Relaxed structures from a DFT study of an O vacancy near the interface of amorphous Al2O3 on amorphous InGa3Zn2O8

They can include metastable forms and reference structures, such as a clean host or a free molecule. Learned potentials proposed many of the starting structures, and made any amorphous part.

A periodic cell (Al52Ga30In10O157Zn20), relaxed in HSE06:
269
Lattice="11 0 0 0 11 0 0 0 25.3497" pbc="T T T"
Ga 8.328 3.847 0.23
O 7.854 9.326 0.2
O 0.213 9.913 0.248
In 2.656 4.044 0.442
Zn 7.424 0.257 0.671
Zn 3.581 0.745 0.652
Ga 5.706 5.912 0.796
Ga 9.55 9.071 0.937
O 3.801 5.69 1.02
O 8.894 5.441 1.139
Ga 3.161 7.434 1.088
O 5.857 3.057 1.215
In 10.885 6.155 1.196
O 1.356 7.746 1.201
O 9.062 2.82 1.6
Zn 0.015 2.875 1.619
O 0.363 0.945 1.744
O 2.921 2.37 1.662
O 3.238 10.157 1.72
Zn 1.362 10.013 1.882
O 8.94 10.541 2.135
O 6.226 0.252 2.22
O 0.768 4.509 2.323
O 9.817 7.771 2.318
Ga 6.051 2.016 2.614
O 5.967 5.674 2.731
O 3.958 7.888 2.727
Zn 8.213 6.366 2.751
Ga 10.218 0.416 3.129
O 7.242 8.009 3.162
Zn 8.702 3.62 3.265
Ga 3.829 9.891 3.432
Ga 2.822 2.046 3.45
Ga 5.596 7.376 3.48
In 7.284 10.008 3.509
O 0.311 9.869 3.591
Zn 4.8 4.568 3.737
O 4.646 2.54 3.839
O 7.273 2.401 3.942
O 0.954 6.757 3.914
Ga 10.691 8.088 3.925
O 2.836 0.368 4.104
Ga 1.264 4.845 4.062
O 9.981 1.855 4.292
O 8.675 5.2 4.282
Zn 2.803 7.144 4.346
O 5.384 9.689 4.396
O 1.743 2.961 4.576
O 3.125 5.201 4.568
O 2.91 8.943 5.014
O 8.616 10.685 4.97
Zn 1.548 10.359 5.093
Ga 8.29 1.52 5.242
O 5.027 7.225 5.227
Ga 5.484 2.478 5.533
O 5.914 4.283 5.544
O 10.008 8.03 5.608
O 0.52 4.713 5.806
Zn 10.694 2.924 5.862
Ga 4.529 8.874 6.011
O 6.618 1.162 6.123
In 7.815 4.967 6.187
Zn 4.797 5.766 6.4
O 8.744 2.859 6.519
In 2.423 3.852 6.499
Zn 10.737 6.36 6.556
O 4.063 2.473 6.727
In 9.109 9.571 6.71
O 0.552 10.313 6.694
O 4.517 10.461 7.013
O 7.084 9.183 7.239
O 0.953 2.473 7.448
Ga 6.295 10.824 7.393
O 9.181 5.73 7.452
O 1.312 7.09 7.461
O 3.565 5.095 7.715
O 6.285 5.991 7.656
Zn 1.494 0.593 7.784
O 4.186 8.074 7.827
Ga 0.843 8.775 7.778
O 8.856 0.262 8.106
Ga 4.445 1.94 8.435
In 8.047 2.22 8.511
O 10.103 8.846 8.476
O 6.124 1.183 8.705
Zn 2.847 6.697 8.686
Ga 3.853 9.805 8.707
In 6.161 7.827 8.768
O 3.153 0.767 8.899
O 2.012 9.581 8.896
Ga 5.48 4.838 8.983
O 7.143 3.997 9.103
Ga 0.376 2.748 9.217
Zn 8.796 5.135 9.227
O 9.662 3.232 9.545
O 4.488 3.32 9.642
O 5.489 9.718 9.633
O 0.254 0.89 9.719
Ga 9.594 10.956 9.809
O 1.601 3.96 9.865
Ga 9.485 7.921 9.927
O 4.867 6.299 9.977
O 7.766 7.324 9.968
Zn 1.927 0.072 10.378
O 10.045 6.245 10.388
Zn 6.303 0.258 10.57
O 8.223 1.033 10.581
O 2.082 6.917 10.624
Ga 3.086 3.357 10.83
O 9.788 9.484 10.997
In 0.716 5.404 11.207
O 2.991 9.796 11.32
O 2.459 1.757 11.525
In 9.17 2.611 11.694
Zn 7.857 6.312 11.741
Ga 4.461 6.358 11.778
Ga 2.205 8.276 11.892
O 3.585 4.661 12.049
O 5.338 1.019 12.083
O 10.989 3.554 12.082
O 8.198 4.452 12.157
O 6.096 6.901 12.43
Zn 3.696 0.142 12.527
O 10.312 1.065 12.825
Ga 1.089 1.538 12.806
Ga 9.869 9.105 12.854
O 3.508 7.465 12.974
O 8.517 7.843 12.968
O 0.643 8.329 12.997
O 0.672 5.652 13.307
Ga 6.212 1.85 13.428
O 1.994 0.053 13.51
O 8.053 2.101 13.629
Ga 6.763 8.234 13.555
O 6.012 3.656 13.708
Al 0.16 4.066 13.847
Zn 4.136 4.126 13.782
Al 7.843 4.087 13.845
O 6.586 10.026 13.8
O 1.383 2.798 14.05
Al 0.732 7.07 14.285
O 9.732 10.021 14.445
Ga 9.467 0.941 14.583
O 9.551 4.029 14.608
O 7.52 5.6 14.813
Al 3.77 7.496 14.815
O 4.229 5.704 15.022
O 5.545 1.352 15.134
O 5.797 7.609 15.105
O 3.418 9.297 15.091
Al 2.054 10.47 15.145
O 2.125 6.813 15.276
O 10.362 7.282 15.338
Al 6.507 10.835 15.332
O 3.336 3.432 15.522
Al 5.9 5.789 15.638
Al 8.805 6.489 15.74
Al 1.521 2.515 15.823
O 8.098 0.374 15.919
O 10.579 1.909 15.88
O 0.865 4.298 15.89
Al 2.566 5.135 15.866
Al 9.992 8.994 15.95
O 2.34 0.953 16.046
O 0.727 9.649 16.03
O 8.309 8.211 16.097
Al 4.84 2.699 16.174
Al 9.876 3.567 16.387
O 5.868 4.128 16.497
O 5.788 9.796 16.534
Al 6.641 8.208 16.748
Al 4.122 9.345 16.734
O 9.062 5.185 16.945
O 8.175 2.877 16.966
O 4.118 7.638 17.023
O 6.754 6.372 17.188
Al 7.393 4.427 17.366
Al 8.064 1.215 17.479
O 2.665 5.303 17.612
O 2.971 10.192 17.636
O 4.404 1.941 17.664
O 1.648 2.569 17.768
Al 1.22 9.619 17.759
Al 2.779 1.021 17.907
O 10.283 9.118 18.092
O 10.43 3.473 18.196
Al 2.95 6.973 18.156
O 1.493 7.958 18.234
O 6.639 0.623 18.339
Al 1.291 4.335 18.341
O 9.47 0.818 18.476
Al 0.034 1.804 18.528
O 6.943 8.535 18.474
O 1.009 0.211 18.569
O 0.224 5.73 18.601
Al 7.349 6.833 18.941
Al 9.567 5.061 18.957
Al 10.853 7.437 18.958
O 7.603 4.785 19.088
O 9.097 6.866 19.091
Al 5.231 1.558 19.21
Al 9.557 10.249 19.332
Al 6.478 10.065 19.384
O 3.494 0.932 19.663
O 4.827 9.353 19.665
O 3.558 6.797 19.784
O 6.034 2.92 20.134
O 1.994 4.243 20.071
O 6.062 6.448 20.108
O 0.592 1.891 20.236
O 8.063 10.079 20.222
Al 1.111 0.141 20.46
Al 6.245 4.702 20.522
O 5.803 0.47 20.625
O 2.23 9.73 20.606
O 9.885 4.678 20.674
O 0.297 7.486 20.673
Al 5.001 7.836 20.653
O 10.561 10.316 20.74
Al 3.9 10.487 20.681
Al 3.041 5.494 20.831
Al 1.417 3.018 21.242
O 4.471 4.629 21.441
Al 6.646 1.83 21.487
Al 0.155 5.801 21.52
Al 1.826 8.136 21.54
O 6.324 8.602 21.638
O 1.895 6.237 21.933
O 3.689 8.136 21.925
Al 7.7 9.567 21.886
O 8.328 2.327 21.966
O 7.28 4.865 22.014
O 2.796 2.419 22.235
Al 8.969 4.203 22.15
O 1.115 0.392 22.254
O 0.528 3.965 22.393
O 4.02 10.897 22.501
Al 10.719 10.175 22.553
Al 4.225 3.368 22.67
O 9.905 6.019 22.749
O 9.201 9.05 22.671
O 7.188 0.065 22.866
O 5.714 2.451 22.856
Al 2.58 0.802 23.04
O 0.891 8.823 23.028
Al 8.517 1.335 23.447
Al 6.668 5.717 23.442
Al 9.356 7.469 23.488
Al 4.254 7.909 23.548
O 5.115 6.419 23.625
Al 5.473 10.761 23.552
O 10.027 0.457 23.808
O 9.324 3.781 23.933
O 7.688 7.09 23.927
Al 0.096 3.942 24.066
O 5.448 9.098 24.229
O 4.095 3.454 24.421
O 2.134 0.536 24.687
O 2.906 8.079 24.685
Al 5.778 2.626 24.812
O 6.691 4.54 24.812
Al 1.057 8.429 24.787
O 5.198 0.845 24.91
O 7.615 1.88 24.866
O 0.496 2.55 25.043
O 0.993 5.118 25.024
O 10.31 7.696 24.965
Al 6.704 8.096 25.03
Al 0.401 0.752 25.155

A periodic cell (Al52Ga30In10O157Zn20), relaxed in HSE06:
269
Lattice="11 0 0 0 11 0 0 0 25.3497" pbc="T T T"
O 7.853 9.349 0.139
Ga 8.284 3.653 0.182
O 0.205 9.875 0.23
In 2.534 3.916 0.319
Zn 7.353 0.226 0.678
Zn 3.585 0.725 0.684
Ga 6.621 5.958 0.95
Ga 9.521 9.083 0.937
O 5.875 3.044 1.177
In 10.748 6.148 1.24
Ga 3.058 7.197 1.185
O 8.535 5.431 1.269
O 1.286 7.738 1.26
O 3.356 5.413 1.454
Zn 0.033 2.84 1.645
O 9.085 2.809 1.581
O 0.328 0.923 1.694
O 2.885 2.356 1.68
O 3.219 10.18 1.764
Zn 1.361 9.903 1.863
O 8.91 10.504 2.143
O 6.21 0.278 2.256
O 9.783 7.769 2.364
O 0.369 4.533 2.466
Ga 6.056 2.058 2.623
O 5.982 5.623 2.734
O 3.957 7.845 2.693
Zn 4.336 4.613 2.991
Ga 10.201 0.402 3.103
Zn 8.342 6.485 3.122
Zn 8.724 3.703 3.219
O 7.192 8.009 3.237
Ga 2.816 2.047 3.481
Ga 5.557 7.291 3.475
Ga 3.813 9.89 3.458
O 0.32 9.887 3.581
In 7.239 10.018 3.562
O 4.627 2.66 3.771
O 7.305 2.478 3.896
O 0.957 6.789 3.955
Ga 10.727 8.128 3.957
Ga 1.188 4.871 4.076
O 2.872 0.392 4.163
O 9.99 1.841 4.252
O 8.796 5.178 4.405
Zn 2.822 7.113 4.393
O 5.354 9.703 4.436
O 3.072 5.152 4.492
O 1.669 2.95 4.551
O 2.876 8.95 4.994
O 8.609 10.707 4.969
Zn 1.546 10.399 5.101
Ga 8.294 1.56 5.195
O 4.926 7.22 5.207
Ga 5.481 2.592 5.458
O 9.977 8.042 5.609
O 6.065 4.27 5.732
Zn 10.761 2.877 5.822
O 0.536 4.72 5.85
O 6.582 1.198 6.003
Ga 4.478 8.876 6.024
In 7.906 4.925 6.312
Zn 4.903 5.712 6.324
O 8.81 2.822 6.517
In 2.451 3.886 6.459
Zn 10.768 6.384 6.571
O 4.053 2.485 6.667
In 9.123 9.612 6.722
O 0.542 10.325 6.692
O 4.475 10.492 7
O 7.079 9.253 7.228
Ga 6.257 10.881 7.263
O 0.987 2.469 7.447
O 9.248 5.77 7.534
O 1.349 7.123 7.458
O 3.631 5.118 7.673
O 6.307 6.098 7.672
Zn 1.522 0.597 7.791
O 4.175 8.128 7.833
Ga 0.857 8.797 7.792
O 8.92 0.283 8.115
Ga 4.463 1.986 8.382
In 8.063 2.216 8.486
O 10.116 8.848 8.481
O 6.137 1.192 8.635
Zn 2.909 6.715 8.654
Ga 3.859 9.86 8.716
In 6.169 7.892 8.773
O 3.186 0.823 8.926
Ga 5.482 4.891 8.923
O 2.009 9.666 8.881
O 7.157 4.024 9.014
Ga 0.387 2.767 9.201
Zn 8.819 5.126 9.276
O 9.665 3.234 9.536
O 4.52 3.35 9.613
O 5.459 9.73 9.677
O 0.264 0.927 9.76
O 1.624 3.982 9.842
Ga 9.62 10.969 9.819
Ga 9.484 7.937 9.929
O 4.847 6.324 9.964
O 7.758 7.388 10.002
Zn 1.942 0.13 10.398
O 10.024 6.265 10.445
Zn 6.3 0.276 10.532
O 8.219 1.032 10.575
O 2.073 6.965 10.604
Ga 3.118 3.377 10.801
O 9.812 9.499 11.007
In 0.748 5.438 11.165
O 2.972 9.828 11.337
O 2.483 1.808 11.565
In 9.159 2.595 11.673
Zn 7.885 6.326 11.745
Ga 4.479 6.368 11.768
Ga 2.211 8.295 11.895
O 10.991 3.555 11.996
O 3.588 4.678 12.039
O 5.352 1.032 12.07
O 8.224 4.452 12.165
O 6.111 6.888 12.439
Zn 3.712 0.163 12.53
Ga 1.115 1.583 12.842
O 10.332 1.113 12.855
Ga 9.88 9.103 12.857
O 3.516 7.469 12.967
O 8.528 7.845 12.986
O 0.658 8.336 13.017
O 0.64 5.653 13.288
Ga 6.216 1.855 13.423
O 2.011 0.099 13.533
O 8.057 2.111 13.637
Ga 6.769 8.235 13.554
O 6.015 3.662 13.702
Al 0.073 4.066 13.704
Zn 4.14 4.14 13.774
Al 7.843 4.083 13.849
O 6.587 10.026 13.8
O 1.308 2.88 14.1
Al 0.732 7.058 14.286
O 9.742 10.026 14.445
Ga 9.473 0.946 14.595
O 9.572 4.037 14.622
O 7.529 5.593 14.82
Al 3.77 7.487 14.806
O 4.242 5.703 15.028
O 5.548 1.351 15.128
O 5.804 7.607 15.106
O 3.404 9.286 15.088
Al 2.048 10.472 15.154
O 2.128 6.777 15.267
O 10.367 7.274 15.344
Al 6.512 10.835 15.33
O 3.337 3.429 15.514
Al 5.91 5.787 15.641
Al 8.809 6.483 15.752
O 8.102 0.369 15.922
O 10.577 1.903 15.905
Al 1.489 2.514 15.865
Al 2.602 5.126 15.904
Al 9.992 8.988 15.945
O 0.724 9.643 16.041
O 2.329 0.957 16.052
O 8.313 8.208 16.102
Al 4.839 2.693 16.172
O 0.909 4.279 16.161
Al 9.891 3.562 16.414
O 5.87 4.121 16.497
O 5.787 9.798 16.53
Al 6.639 8.207 16.748
Al 4.122 9.345 16.723
O 8.174 2.865 16.966
O 9.063 5.175 16.955
O 4.132 7.644 17.031
O 6.759 6.369 17.191
Al 7.395 4.413 17.366
Al 8.073 1.203 17.487
O 2.733 5.314 17.646
O 2.969 10.183 17.633
O 4.404 1.927 17.66
O 1.643 2.514 17.822
Al 1.216 9.6 17.771
Al 2.776 1.007 17.917
O 10.287 9.092 18.111
O 10.402 3.443 18.233
Al 1.271 4.337 18.228
Al 2.978 6.984 18.18
O 1.502 7.944 18.249
O 6.643 0.608 18.343
O 9.469 0.795 18.494
O 6.947 8.533 18.473
O 1 0.175 18.601
Al 0.034 1.787 18.568
O 0.213 5.719 18.597
Al 7.348 6.831 18.945
Al 9.569 5.04 18.974
Al 10.856 7.418 18.974
O 7.592 4.771 19.09
O 9.092 6.847 19.12
Al 5.232 1.538 19.202
Al 9.564 10.226 19.347
Al 6.482 10.053 19.391
O 3.506 0.906 19.664
O 4.839 9.331 19.695
O 3.56 6.816 19.819
O 1.973 4.238 20.04
O 6.024 2.906 20.126
O 6.067 6.449 20.122
O 8.065 10.052 20.235
O 0.578 1.849 20.279
Al 1.107 0.102 20.481
Al 6.241 4.692 20.5
O 5.813 0.457 20.629
O 2.236 9.696 20.622
O 9.879 4.647 20.695
O 0.304 7.448 20.692
Al 5.001 7.824 20.703
Al 3.898 10.466 20.687
Al 3.031 5.47 20.802
O 10.56 10.279 20.765
Al 1.428 3.014 21.213
O 4.467 4.614 21.416
Al 6.632 1.823 21.475
Al 0.175 5.755 21.532
Al 1.838 8.095 21.558
O 6.321 8.595 21.684
O 1.915 6.204 21.942
Al 7.712 9.541 21.896
O 8.318 2.281 21.955
O 7.272 4.827 21.997
O 3.684 8.124 21.983
Al 8.94 4.135 22.131
O 2.8 2.389 22.208
O 1.129 0.331 22.28
O 0.574 3.955 22.398
O 4.027 10.883 22.501
Al 4.218 3.352 22.634
Al 10.739 10.135 22.579
O 9.221 9.031 22.684
O 9.954 5.969 22.794
O 7.19 0.02 22.893
O 5.709 2.442 22.853
Al 2.59 0.785 23.042
O 0.892 8.757 23.068
Al 8.513 1.281 23.436
Al 6.658 5.69 23.419
Al 9.381 7.438 23.468
O 5.128 6.397 23.648
Al 4.214 7.838 23.609
Al 5.465 10.712 23.554
O 10.043 0.456 23.819
O 7.696 7.082 23.834
O 9.321 3.703 23.91
Al 0.064 3.963 24.046
O 5.394 9.065 24.27
O 4.071 3.444 24.387
O 2.154 0.528 24.695
Al 5.737 2.609 24.788
O 6.765 4.507 24.768
O 2.874 7.872 24.767
Al 1.04 8.346 24.827
O 5.196 0.819 24.908
O 7.608 1.847 24.854
O 0.587 2.582 25.034
O 10.251 7.649 25.009
Al 6.732 8.098 24.95
O 0.859 5.141 25.078
Al 0.42 0.74 25.156

A periodic cell (Al52Ga30In10O157Zn20, charge +1, net moment 1 μB), relaxed in HSE06:
269
Lattice="11 0 0 0 11 0 0 0 25.3497" pbc="T T T"
O 0.224 9.94 0.186
Ga 8.393 3.817 0.268
In 2.454 3.841 0.419
Zn 7.36 0.265 0.549
Zn 3.713 0.594 0.64
Ga 9.461 9.086 0.822
Ga 5.412 4.858 0.987
O 3.685 5.493 0.968
O 8.924 5.419 1.099
Ga 3.074 7.251 1.112
O 5.75 3.03 1.177
In 10.89 6.162 1.231
O 1.317 7.769 1.271
O 3.013 2.245 1.641
O 0.325 0.934 1.741
O 9.038 2.803 1.659
Zn 10.958 2.835 1.732
O 3.207 10.078 1.708
Zn 1.323 9.951 1.879
O 8.887 10.525 2.014
O 6.173 0.289 2.128
O 0.831 4.46 2.251
O 9.736 7.803 2.256
Ga 5.989 2.001 2.656
O 5.877 5.532 2.659
Zn 8.208 6.388 2.68
O 3.891 7.739 2.686
O 7.084 7.971 2.791
Ga 10.134 0.358 3.126
Zn 8.697 3.617 3.336
Ga 2.807 1.991 3.433
Ga 5.54 7.296 3.397
Ga 3.794 9.836 3.414
In 7.234 9.943 3.364
O 0.273 9.849 3.573
O 0.844 6.702 3.817
O 7.243 2.417 3.907
O 4.616 2.532 3.853
Ga 10.617 8.076 3.878
Zn 4.762 4.589 3.95
Ga 1.224 4.786 4.032
O 2.842 0.319 4.101
O 8.573 5.257 4.242
O 9.93 1.851 4.258
Zn 2.677 7.116 4.324
O 5.382 9.58 4.294
O 1.722 2.934 4.522
O 3.04 5.219 4.58
O 8.595 10.648 4.814
O 2.927 8.879 4.972
Zn 1.547 10.309 5.078
Ga 8.228 1.477 5.199
O 5.14 7.131 5.189
Ga 5.415 2.425 5.577
O 5.851 4.236 5.605
O 9.937 8.008 5.559
O 0.43 4.679 5.742
Zn 10.606 2.897 5.885
O 6.561 1.073 6.039
Ga 4.581 8.792 5.96
In 7.762 4.976 6.175
O 8.652 2.845 6.479
In 2.346 3.846 6.488
Zn 4.745 5.799 6.504
Zn 10.687 6.343 6.513
In 9.055 9.561 6.644
O 3.973 2.43 6.722
O 0.557 10.303 6.676
O 4.496 10.399 6.94
O 7.04 9.135 7.175
O 0.899 2.47 7.421
O 9.147 5.716 7.438
O 1.235 7.098 7.422
Ga 6.265 10.787 7.386
Zn 1.494 0.614 7.722
O 3.434 5.105 7.687
O 6.282 5.913 7.702
O 4.2 8.001 7.763
Ga 0.801 8.784 7.781
O 8.798 0.248 8.025
Ga 4.399 1.931 8.43
In 8.03 2.209 8.494
O 10.058 8.914 8.486
Ga 3.834 9.759 8.627
O 6.092 1.188 8.655
Zn 2.767 6.691 8.65
In 6.16 7.8 8.763
O 3.123 0.722 8.865
O 2.025 9.48 8.915
Ga 5.567 4.806 9.094
Ga 0.377 2.715 9.216
Zn 8.838 5.101 9.217
O 7.193 3.966 9.269
O 9.664 3.199 9.522
O 4.483 3.317 9.628
O 5.474 9.717 9.556
O 0.246 0.846 9.673
Ga 9.589 10.89 9.716
O 1.602 3.945 9.842
Ga 9.473 7.918 9.921
O 4.896 6.286 9.996
O 7.753 7.338 9.992
Zn 1.902 0.021 10.341
O 10.05 6.242 10.361
Zn 6.289 0.245 10.532
O 8.219 0.981 10.53
O 2.091 6.913 10.614
Ga 3.084 3.366 10.819
O 9.801 9.468 10.997
In 0.726 5.406 11.157
O 2.972 9.807 11.346
O 2.455 1.772 11.528
In 9.123 2.572 11.641
Zn 7.86 6.298 11.742
Ga 4.468 6.357 11.781
Ga 2.201 8.274 11.88
O 10.979 3.513 11.994
O 3.582 4.661 12.049
O 5.347 1.017 12.068
O 8.258 4.453 12.203
Zn 3.671 0.192 12.493
O 6.101 6.882 12.458
O 10.305 1.106 12.849
Ga 1.082 1.588 12.805
Ga 9.872 9.091 12.834
O 3.499 7.453 12.969
O 8.528 7.822 12.992
O 0.654 8.317 13.013
O 0.621 5.626 13.286
Ga 6.211 1.846 13.419
O 1.978 0.109 13.517
O 8.051 2.103 13.649
Ga 6.775 8.235 13.552
O 6.023 3.655 13.714
Al 0.048 4.04 13.697
Zn 4.156 4.123 13.77
O 6.612 10.026 13.811
Al 7.845 4.074 13.869
O 1.284 2.857 14.103
Al 0.73 7.036 14.273
O 9.739 10.02 14.426
Ga 9.47 0.943 14.583
O 9.567 4.032 14.656
Al 3.76 7.477 14.788
O 7.53 5.585 14.856
O 4.244 5.698 15.026
O 5.559 1.358 15.141
O 5.803 7.615 15.112
O 3.376 9.28 15.075
Al 2.026 10.474 15.12
O 2.122 6.76 15.271
O 10.375 7.268 15.347
Al 6.528 10.849 15.331
O 3.344 3.406 15.502
Al 5.906 5.798 15.654
Al 8.818 6.484 15.756
O 8.118 0.377 15.938
O 10.569 1.89 15.935
Al 1.485 2.487 15.861
Al 2.603 5.092 15.868
Al 9.995 8.989 15.902
O 0.718 9.655 16.044
O 2.342 0.93 16.062
O 8.325 8.209 16.115
Al 4.853 2.698 16.181
O 0.909 4.262 16.166
Al 9.889 3.558 16.427
O 5.866 4.138 16.522
O 5.784 9.817 16.526
Al 6.641 8.227 16.737
Al 4.117 9.361 16.68
O 8.175 2.893 17.03
O 9.058 5.189 16.995
O 4.132 7.664 17.032
O 6.734 6.399 17.222
Al 7.373 4.442 17.411
Al 8.104 1.217 17.496
O 2.744 5.283 17.61
O 4.434 1.95 17.691
O 3.022 10.18 17.683
O 1.661 2.506 17.816
Al 1.234 9.625 17.762
Al 2.815 1.014 17.918
Al 2.925 6.96 18.076
O 10.432 3.468 18.241
Al 1.268 4.331 18.191
O 1.511 7.968 18.234
O 10.32 9.125 18.161
O 6.675 0.636 18.364
O 9.481 0.805 18.534
O 6.938 8.582 18.466
O 1.036 0.182 18.611
Al 0.055 1.796 18.57
O 0.259 5.762 18.58
Al 9.602 5.106 18.916
Al 7.359 6.886 18.954
Al 10.866 7.464 18.954
O 7.537 4.879 19.137
O 9.107 6.898 19.075
Al 5.276 1.609 19.252
Al 6.543 10.114 19.391
Al 9.599 10.237 19.387
O 3.539 0.922 19.688
O 3.531 6.756 19.725
O 1.994 4.224 20.029
O 5.007 9.32 19.953
O 6.042 2.983 20.191
O 0.614 1.863 20.27
O 6.141 6.617 20.283
O 8.084 9.976 20.288
Al 1.167 0.123 20.469
O 5.883 0.52 20.649
Al 6.285 4.768 20.592
O 9.9 4.778 20.636
Al 4.774 7.705 20.561
O 2.305 9.683 20.636
O 0.287 7.515 20.686
Al 3.944 10.523 20.72
Al 3.007 5.452 20.787
O 10.588 10.361 20.81
Al 1.442 3.02 21.221
Al 6.772 1.87 21.54
O 4.491 4.763 21.503
Al 0.183 5.807 21.47
Al 1.811 8.133 21.57
O 8.435 2.584 21.869
O 1.906 6.243 21.89
O 3.773 8.016 22.01
Al 7.951 9.945 22.04
Al 9.005 4.322 22.105
O 7.291 4.982 22.105
O 2.846 2.482 22.243
O 1.233 0.397 22.252
O 0.539 3.967 22.364
O 4.048 10.924 22.488
Al 10.834 10.271 22.631
O 7.473 0.509 22.749
Al 4.261 3.441 22.679
O 6.5 9.221 22.652
O 5.778 2.586 22.84
O 9.973 5.983 22.769
O 9.343 9.158 22.762
Al 2.657 0.867 23.06
O 0.949 8.837 23.05
Al 9.492 7.505 23.445
Al 8.731 1.728 23.452
Al 5.506 10.627 23.474
Al 6.783 5.778 23.592
Al 4.165 7.977 23.706
O 10.152 0.658 23.814
O 9.357 3.676 23.922
O 7.866 7.107 23.916
Al 0.12 4.013 24.04
O 5.455 6.832 23.994
Al 6.693 8.398 24.288
O 4.148 3.519 24.444
O 5.092 9.24 24.565
O 2.206 0.606 24.701
Al 5.821 2.547 24.699
O 2.773 7.843 24.704
O 5.306 0.822 24.8
Al 1.034 8.414 24.823
O 7.642 2.032 24.878
O 6.695 4.593 24.917
O 0.969 5.205 24.987
O 10.336 7.703 24.968
O 0.615 2.653 25.09
Al 0.471 0.803 25.196
O 7.8 9.405 25.299
